Relaxed structures from a DFT study of a free-standing (011) film of 8 cation layers cut from polar orthorhombic (Pca21) HfO2; polar axis c, with 4 H2O taken up on each face per 37 Å² cell

They can include metastable forms, forms that only their symmetry keeps from distorting, and reference structures, such as a clean host or a free molecule. Many lattices were held, and may come from another functional. Learned potentials proposed many of the starting structures, and made any amorphous part.

A film (16 H, 16 Hf and 40 O atoms), relaxed in r2SCAN+rVV10:
72
Lattice="5.2247 0 0 0 7.1084 0 0 0 33.7" pbc="T T F"
H 2.37 1.614 7.019
O 2.71 2.459 7.335
H 4.883 3.326 7.502
H 1.899 2.945 7.609
H 1.343 5.819 7.786
H 4.488 5.643 7.893
O 0.275 3.794 8.078
O 1.605 6.714 8.061
H 2.618 6.645 8.185
O 4.142 6.404 8.388
H 3.467 1.92 8.797
H 3.539 5.064 9.407
O 4.012 1.735 9.605
Hf 0.224 0.061 9.856
O 1.382 1.741 9.858
Hf 0.202 3.405 10.143
O 3.507 4.419 10.142
O 0.928 5.282 10.255
O 3.986 6.916 11.341
Hf 2.787 1.666 11.489
O 1.356 0.115 11.73
Hf 2.44 5.399 11.745
O 4.49 2.754 11.869
O 1.714 3.388 11.903
O 3.815 5.085 13.241
Hf 5.033 7.014 13.354
O 3.267 1.049 13.468
O 1.204 5.381 13.454
Hf 0.158 3.539 13.577
O 0.717 1.567 13.978
O 4.054 3.311 15.084
O 1.467 3.586 15.23
Hf 2.801 5.188 15.211
Hf 2.467 1.726 15.286
O 4.525 6.431 15.261
O 1.889 6.879 15.732
O 3.792 1.527 16.854
O 1.188 1.801 17.019
Hf 5.057 3.388 17.05
O 3.332 4.635 17.098
Hf 0.153 7.079 17.05
O 0.743 5.114 17.478
O 4.009 6.84 18.591
O 1.38 0.028 18.822
Hf 2.767 1.615 18.788
O 4.507 2.816 18.91
Hf 2.43 5.287 18.886
O 1.849 3.324 19.255
O 3.839 5.079 20.405
Hf 5.054 6.943 20.454
O 1.194 5.35 20.62
O 3.308 1.011 20.667
Hf 0.151 3.478 20.754
O 0.749 1.498 21.086
O 3.924 3.198 22.129
Hf 2.847 4.997 22.316
O 1.433 3.549 22.37
O 4.588 6.38 22.443
Hf 2.43 1.763 22.462
O 1.94 6.791 22.824
H 0.975 6.621 22.907
H 4.357 7.094 23.105
O 3.814 1.291 23.961
H 0.122 1.711 24.167
O 1.122 1.758 24.29
O 3.121 4.814 24.32
H 3.457 0.782 24.714
H 3.626 4.071 24.66
H 1.363 1.014 24.879
H 2.607 5.989 25.265
O 2.334 6.836 25.742
H 2.439 6.671 26.681

A film (16 H, 16 Hf and 40 O atoms), relaxed in r2SCAN+rVV10:
72
Lattice="5.2247 0 0 0 7.1084 0 0 0 34.4" pbc="T T F"
H 2.418 2.586 7.023
O 2.301 2.408 7.96
H 1.475 2.928 8.237
H 4.582 3.212 8.323
H 1.774 0.739 8.373
H 4.6 5.683 8.567
O 1.614 6.952 8.749
O 0.111 3.624 8.76
H 2.549 6.601 8.86
O 4.144 6.357 9.095
H 3.379 1.82 9.556
H 3.527 5.053 10.086
O 3.956 1.702 10.328
Hf 0.212 0.033 10.547
O 1.332 1.756 10.597
Hf 0.16 3.409 10.848
O 3.499 4.425 10.843
O 0.957 5.269 10.881
O 3.977 6.903 12.055
Hf 2.75 1.656 12.215
O 1.339 0.084 12.425
Hf 2.427 5.386 12.439
O 4.457 2.753 12.571
O 1.687 3.392 12.614
O 3.792 5.076 13.945
Hf 5.013 7 14.055
O 3.246 1.039 14.178
O 1.182 5.373 14.157
Hf 0.135 3.533 14.28
O 0.701 1.56 14.664
O 4.028 3.3 15.787
O 1.44 3.577 15.936
Hf 2.776 5.18 15.911
Hf 2.442 1.718 15.992
O 4.501 6.422 15.964
O 1.862 6.87 16.433
O 3.765 1.517 17.559
O 1.16 1.791 17.721
Hf 5.031 3.379 17.752
O 3.307 4.627 17.8
Hf 0.127 7.069 17.753
O 0.719 5.104 18.182
O 3.985 6.83 19.295
O 1.357 0.018 19.524
Hf 2.742 1.606 19.493
O 4.483 2.807 19.613
Hf 2.406 5.278 19.588
O 1.825 3.315 19.957
O 3.815 5.068 21.108
Hf 5.031 6.933 21.156
O 1.171 5.34 21.322
O 3.285 1 21.37
Hf 0.128 3.468 21.455
O 0.727 1.489 21.786
O 3.901 3.187 22.831
Hf 2.824 4.985 23.017
O 1.41 3.539 23.071
O 4.566 6.369 23.146
Hf 2.406 1.753 23.164
O 1.917 6.78 23.523
H 0.952 6.61 23.608
H 4.333 7.082 23.808
O 3.788 1.281 24.665
H 0.095 1.7 24.866
O 1.095 1.745 24.987
O 3.097 4.803 25.022
H 3.432 0.774 25.418
H 3.601 4.059 25.363
H 1.335 0.999 25.574
H 2.573 5.976 25.962
O 2.296 6.823 26.437
H 2.363 6.648 27.377

A film (16 H, 16 Hf and 40 O atoms), relaxed in r2SCAN+rVV10:
72
Lattice="5.2247 0 0 0 7.1084 0 0 0 33.7" pbc="T T F"
H 2.359 1.625 7.016
O 2.693 2.465 7.35
H 4.865 3.326 7.515
H 1.877 2.945 7.626
H 1.308 5.792 7.815
H 4.45 5.652 7.896
O 0.26 3.789 8.093
O 1.565 6.694 8.075
H 2.578 6.634 8.199
O 4.103 6.401 8.406
H 3.445 1.914 8.81
H 3.517 5.058 9.421
O 3.99 1.73 9.619
Hf 0.198 0.054 9.869
O 1.359 1.732 9.87
Hf 0.178 3.397 10.158
O 3.483 4.411 10.155
O 0.901 5.274 10.272
O 3.96 6.909 11.353
Hf 2.763 1.658 11.502
O 1.329 0.108 11.743
Hf 2.415 5.392 11.757
O 4.466 2.745 11.883
O 1.689 3.379 11.916
O 3.791 5.077 13.252
Hf 5.008 7.006 13.367
O 3.242 1.04 13.481
O 1.18 5.373 13.466
Hf 0.134 3.532 13.589
O 0.692 1.559 13.992
O 4.028 3.302 15.094
O 1.441 3.579 15.243
Hf 2.777 5.18 15.222
Hf 2.443 1.719 15.298
O 4.503 6.422 15.273
O 1.866 6.871 15.742
O 3.77 1.519 16.864
O 1.166 1.793 17.03
Hf 5.036 3.38 17.059
O 3.31 4.626 17.109
Hf 0.131 7.071 17.061
O 0.723 5.105 17.488
O 3.989 6.832 18.601
O 1.36 0.019 18.831
Hf 2.746 1.607 18.798
O 4.488 2.807 18.919
Hf 2.41 5.28 18.896
O 1.83 3.316 19.265
O 3.82 5.07 20.413
Hf 5.035 6.935 20.462
O 1.175 5.342 20.629
O 3.289 1.001 20.676
Hf 0.133 3.469 20.762
O 0.731 1.489 21.094
O 3.906 3.188 22.136
Hf 2.83 4.986 22.324
O 1.415 3.54 22.378
Hf 2.411 1.754 22.47
O 4.571 6.371 22.452
O 1.923 6.781 22.83
H 0.958 6.611 22.915
H 4.339 7.083 23.114
O 3.794 1.283 23.971
H 0.102 1.701 24.173
O 1.102 1.746 24.295
O 3.104 4.804 24.328
H 3.439 0.777 24.725
H 3.606 4.059 24.668
H 1.342 0.999 24.881
H 2.583 5.977 25.269
O 2.308 6.825 25.744
H 2.37 6.647 26.684
